Relaxed surfaces of Hf9In4N6 (P-6m2)

Miller indices refer to the conventional cell with roughly a = 3.2 Å, c = 33.3 Å. A slab's termination, or an adsorbate's site, needn't be the most stable one. Unless it was free, the lattice is the bulk crystal's, which may come from another functional.

A (0001) slab (Hf9In4N6), relaxed in r2SCAN:
19
Lattice="3.2145 0 0 -1.6072 2.7838 0 0 0 45.193" pbc="T T F"
In 0 1.856 7.421
Hf 1.607 0.928 9.94
N 0 0 11.208
Hf 0 1.856 12.455
In 1.607 0.928 14.912
Hf 0 1.856 17.36
N 0 0 18.678
Hf 1.607 0.928 19.936
N 0 1.856 21.202
Hf 0 0 22.596
N 0 1.856 23.991
Hf 1.607 0.928 25.257
N 0 0 26.515
Hf 0 1.856 27.833
In 1.607 0.928 30.281
Hf 0 1.856 32.738
N 0 0 33.985
Hf 1.607 0.928 35.253
In 0 1.856 37.772

A (0001) slab (Hf9In4N6), relaxed in RPBE:
19
Lattice="3.2524 0 0 -1.6262 2.8167 0 0 0 45.605" pbc="T T F"
In 0 1.878 7.395
Hf 1.626 0.939 9.99
N 0 0 11.265
Hf 0 1.878 12.525
In 1.626 0.939 15.027
Hf 0 1.878 17.518
N 0 0 18.834
Hf 1.626 0.939 20.113
N 0 1.878 21.402
Hf 0 0 22.802
N 0 1.878 24.203
Hf 1.626 0.939 25.492
N 0 0 26.771
Hf 0 1.878 28.087
In 1.626 0.939 30.578
Hf 0 1.878 33.08
N 0 0 34.34
Hf 1.626 0.939 35.615
In 0 1.878 38.21

A (0001) slab with H added as an adsorbate (HHf36In16N24), relaxed in RPBE with the first 40 atoms held:
77
Lattice="6.5049 0 0 -3.2524 5.6334 0 0 0 45.605" pbc="T T F"
In 0 1.878 6.145
In 3.252 1.878 6.145
In -1.626 4.694 6.145
In 1.626 4.694 6.145
Hf 1.626 0.939 8.74
Hf 4.879 0.939 8.74
Hf 0 3.756 8.74
Hf 3.252 3.756 8.74
N 0 0 10.015
N 3.252 0 10.015
N -1.626 2.817 10.015
N 1.626 2.817 10.015
Hf 0 1.878 11.275
Hf 3.252 1.878 11.275
Hf -1.626 4.694 11.275
Hf 1.626 4.694 11.275
In 1.626 0.939 13.777
In 4.879 0.939 13.777
In 0 3.756 13.777
In 3.252 3.756 13.777
Hf 0 1.878 16.268
Hf 3.252 1.878 16.268
Hf -1.626 4.694 16.268
Hf 1.626 4.694 16.268
N 0 0 17.584
N 3.252 0 17.584
N -1.626 2.817 17.584
N 1.626 2.817 17.584
Hf 1.626 0.939 18.863
Hf 4.879 0.939 18.863
Hf 0 3.756 18.863
Hf 3.252 3.756 18.863
N 0 1.878 20.152
N 3.252 1.878 20.152
N -1.626 4.694 20.152
N 1.626 4.694 20.152
Hf 0 0 21.552
Hf 3.252 0 21.552
Hf -1.626 2.817 21.552
Hf 1.626 2.817 21.552
N 0 1.878 22.95
N 3.252 1.878 22.95
N -1.626 4.695 22.95
N 1.626 4.695 22.95
Hf 1.627 0.939 24.235
Hf 4.878 0.939 24.235
Hf 0 3.756 24.235
Hf 3.252 3.756 24.234
N 0 0 25.515
N 3.252 0 25.515
N -1.626 2.817 25.515
N 1.626 2.817 25.515
Hf 0 1.878 26.829
Hf 3.252 1.877 26.829
Hf -1.626 4.695 26.829
Hf 1.626 4.695 26.829
In 1.626 0.939 29.31
In 4.878 0.939 29.31
In 0 3.756 29.31
In 3.252 3.756 29.315
Hf 0 1.878 31.799
Hf 3.252 1.875 31.809
Hf -1.624 4.696 31.809
Hf 1.624 4.696 31.809
N 0 0.001 33.062
N 3.252 0 33.076
N -1.625 2.816 33.062
N 1.625 2.816 33.062
Hf 1.616 0.945 34.343
Hf 4.889 0.945 34.343
Hf 0 3.744 34.343
Hf 3.252 3.756 34.319
In 3.252 1.843 36.85
In -1.596 4.712 36.85
In 1.596 4.712 36.85
In 0 1.878 36.936
H 0 1.878 38.682

A (0001) slab with H added as an adsorbate (HHf36In16N24), relaxed in RPBE with the first 40 atoms held:
77
Lattice="6.5049 0 0 -3.2524 5.6334 0 0 0 45.605" pbc="T T F"
In 0 1.878 6.145
In 3.252 1.878 6.145
In -1.626 4.694 6.145
In 1.626 4.694 6.145
Hf 1.626 0.939 8.74
Hf 4.879 0.939 8.74
Hf 0 3.756 8.74
Hf 3.252 3.756 8.74
N 0 0 10.015
N 3.252 0 10.015
N -1.626 2.817 10.015
N 1.626 2.817 10.015
Hf 0 1.878 11.275
Hf 3.252 1.878 11.275
Hf -1.626 4.694 11.275
Hf 1.626 4.694 11.275
In 1.626 0.939 13.777
In 4.879 0.939 13.777
In 0 3.756 13.777
In 3.252 3.756 13.777
Hf 0 1.878 16.268
Hf 3.252 1.878 16.268
Hf -1.626 4.694 16.268
Hf 1.626 4.694 16.268
N 0 0 17.584
N 3.252 0 17.584
N -1.626 2.817 17.584
N 1.626 2.817 17.584
Hf 1.626 0.939 18.863
Hf 4.879 0.939 18.863
Hf 0 3.756 18.863
Hf 3.252 3.756 18.863
N 0 1.878 20.152
N 3.252 1.878 20.152
N -1.626 4.694 20.152
N 1.626 4.694 20.152
Hf 0 0 21.552
Hf 3.252 0 21.552
Hf -1.626 2.817 21.552
Hf 1.626 2.817 21.552
N 0 1.878 22.95
N 3.252 1.877 22.951
N -1.627 4.694 22.95
N 1.626 4.694 22.951
Hf 1.626 0.939 24.236
Hf 4.878 0.939 24.234
Hf -0.001 3.755 24.236
Hf 3.252 3.755 24.234
N 6.504 -0.001 25.515
N 1.624 2.816 25.516
N 4.878 2.816 25.517
N -0.001 5.632 25.516
Hf -0.002 1.877 26.831
Hf 3.25 1.876 26.826
Hf -1.628 4.693 26.831
Hf 1.625 4.694 26.827
In 1.623 0.937 29.312
In 4.876 0.939 29.311
In 0.001 3.756 29.31
In 3.251 3.754 29.311
Hf -0.003 1.873 31.801
Hf 3.247 1.875 31.817
Hf -1.632 4.694 31.801
Hf 1.624 4.693 31.813
N 0.003 0.002 33.069
N 1.625 2.823 33.071
N 4.864 2.808 33.055
N 0.005 5.629 33.071
Hf 1.642 0.948 34.335
Hf 4.888 0.934 34.346
Hf -0.031 3.738 34.316
Hf 3.253 3.767 34.346
In 3.285 1.897 36.892
In 1.456 4.596 36.86
In -0.026 1.819 36.95
In -1.69 4.701 36.95
H 0.615 0.355 38.196

A (0001) slab with H added as an adsorbate (HHf36In16N24), relaxed in RPBE with the first 40 atoms held:
77
Lattice="6.5049 0 0 -3.2524 5.6334 0 0 0 45.605" pbc="T T F"
In 0 1.878 6.145
In 3.252 1.878 6.145
In -1.626 4.694 6.145
In 1.626 4.694 6.145
Hf 1.626 0.939 8.74
Hf 4.879 0.939 8.74
Hf 0 3.756 8.74
Hf 3.252 3.756 8.74
N 0 0 10.015
N 3.252 0 10.015
N -1.626 2.817 10.015
N 1.626 2.817 10.015
Hf 0 1.878 11.275
Hf 3.252 1.878 11.275
Hf -1.626 4.694 11.275
Hf 1.626 4.694 11.275
In 1.626 0.939 13.777
In 4.879 0.939 13.777
In 0 3.756 13.777
In 3.252 3.756 13.777
Hf 0 1.878 16.268
Hf 3.252 1.878 16.268
Hf -1.626 4.694 16.268
Hf 1.626 4.694 16.268
N 0 0 17.584
N 3.252 0 17.584
N -1.626 2.817 17.584
N 1.626 2.817 17.584
Hf 1.626 0.939 18.863
Hf 4.879 0.939 18.863
Hf 0 3.756 18.863
Hf 3.252 3.756 18.863
N 0 1.878 20.152
N 3.252 1.878 20.152
N -1.626 4.694 20.152
N 1.626 4.694 20.152
Hf 0 0 21.552
Hf 3.252 0 21.552
Hf -1.626 2.817 21.552
Hf 1.626 2.817 21.552
N 0 1.878 22.95
N -1.626 4.695 22.95
N 1.626 4.695 22.95
N 3.252 1.878 22.95
Hf 1.626 0.939 24.235
Hf 4.879 0.939 24.235
Hf 0 3.756 24.237
Hf 3.252 3.755 24.235
N 0 0 25.514
N 3.252 0.001 25.516
N 1.627 2.816 25.516
N 4.878 2.816 25.516
Hf 0 1.877 26.826
Hf 3.252 1.878 26.828
Hf -1.627 4.695 26.826
Hf 1.627 4.695 26.826
In 1.626 0.939 29.313
In 4.878 0.939 29.313
In 0 3.756 29.298
In 3.252 3.755 29.313
Hf 0 1.895 31.8
Hf 3.252 1.878 31.82
Hf -1.612 4.686 31.8
Hf 1.612 4.686 31.8
N 0 0 32.945
N 3.252 0.018 33.087
N 1.642 2.808 33.087
N 4.863 2.808 33.087
Hf 0 3.756 34.321
Hf 1.596 0.921 34.351
Hf 4.909 0.921 34.351
Hf 3.252 3.791 34.351
H 0 0 35.314
In 3.252 1.878 36.934
In 0 1.931 37.104
In -1.58 4.668 37.104
In 1.58 4.668 37.104
